Relaxed crystal structures

BiOsSe (P21/c), relaxed in r2SCAN:
{"group": "P2_1/c", "cell": {"a": 6.573, "b": 6.451, "c": 6.587, "beta": 113.2}, "sites": [["Bi", "4e", 0.1444, 0.1379, 0.3771], ["Os", "4e", 0.2966, 0.513, 0.3028], ["Se", "4e", 0.353, 0.635, 0.6781]]}

BiIrSe (Pca21), relaxed in r2SCAN:
{"group": "Pca2_1", "cell": {"a": 6.353, "b": 6.334, "c": 6.355}, "sites": [["Ir", "4a", 0.9884, 0.2671, 0.004], ["Bi", "4a", 0.6271, 0.8717, 0.6279], ["Se", "4a", 0.378, 0.6231, 0.378]]}

BiIrSe (Pmn21), relaxed in r2SCAN:
{"group": "Pmn2_1", "cell": {"a": 4.017, "b": 5.227, "c": 6.34}, "sites": [["Ir", "2a", 0, 0.2272, 0.997], ["Bi", "2a", 0, 0.4729, 0.3657], ["Se", "2a", 0, 0.0425, 0.6287]]}

BiRuSe (P21/c), relaxed in r2SCAN:
{"group": "P2_1/c", "cell": {"a": 6.55, "b": 6.444, "c": 6.568, "beta": 113.34}, "sites": [["Bi", "4e", 0.1451, 0.1375, 0.3749], ["Ru", "4e", 0.2966, 0.5124, 0.3024], ["Se", "4e", 0.3525, 0.6355, 0.6761]]}

BiIrSe (P21/c), relaxed in r2SCAN:
{"group": "P2_1/c", "cell": {"a": 6.456, "b": 6.375, "c": 6.396, "beta": 97.06}, "sites": [["Ir", "2a", 0, 0, 0], ["Ir", "2d", 0.5, 0, 0.5], ["Bi", "4e", 0.3578, 0.3738, 0.3566], ["Se", "4e", 0.8605, 0.1341, 0.631]]}
